Relaxed structures: Fm-3m Pd(100) on I4/mmm Sr2ZnN2(001)

2 cells of Pd(100) on 1 of Sr2ZnN2(001), with [010] along [010]; the film is strained by −1.4% and −1.4% in the plane and +2.3% along its normal. The learned potential PET-MAD placed the film on the substrate, for up to three pairs of terminations. DFT then relaxed up to 6 Å on each side of the interface, with the rest of the substrate held and the rest of the film rigid, and the same atoms of each slab alone.

The interface (N8Pd12Sr8Zn4), relaxed in r2SCAN+rVV10:
32
Lattice="3.8412 0 0 0 3.8412 0 0 0 50.4" pbc="T T F"
Sr 0.005 0.002 7.446
N 1.924 1.92 7.736
Zn 1.922 1.922 9.556
N 1.92 1.92 11.38
Sr 3.837 0 11.562
Sr 1.921 1.921 13.906
N 0 0 14.102
Zn 0 0 15.928
N 0 0 17.755
Sr 1.921 1.921 17.951
Sr 0 0 20.298
N 1.921 1.921 20.494
Zn 1.921 1.921 22.32
N 1.921 1.921 24.147
Sr 0 0 24.343
Sr 1.927 1.919 26.679
N 0.005 3.839 26.857
Zn 0.019 3.837 28.679
N 0.03 0.004 30.49
Sr 1.951 1.917 30.595
Pd 0.039 0 32.63
Pd 1.962 1.922 33.262
Pd 1.962 0.001 35.053
Pd 0.041 1.921 35.053
Pd 1.963 1.921 37.029
Pd 0.042 0.001 37.054
Pd 1.962 0 39.035
Pd 0.042 1.921 39.035
Pd 1.958 1.915 41.014
Pd 0.037 3.836 41.014
Pd 0.036 1.915 42.983
Pd 1.957 3.836 42.983

The strained slab of Fm-3m Pd(100) alone (Pd12), relaxed in r2SCAN+rVV10:
12
Lattice="3.8412 0 0 0 3.8412 0 0 0 23.04" pbc="T T F"
Pd 0.047 0.002 6.554
Pd 1.968 1.923 6.554
Pd 1.968 0.002 8.534
Pd 0.047 1.923 8.534
Pd 0.046 0.002 10.524
Pd 1.967 1.922 10.524
Pd 0.044 1.92 12.504
Pd 1.965 3.841 12.504
Pd 1.961 1.914 14.483
Pd 0.04 3.835 14.483
Pd 0.039 1.915 16.451
Pd 1.96 3.835 16.451
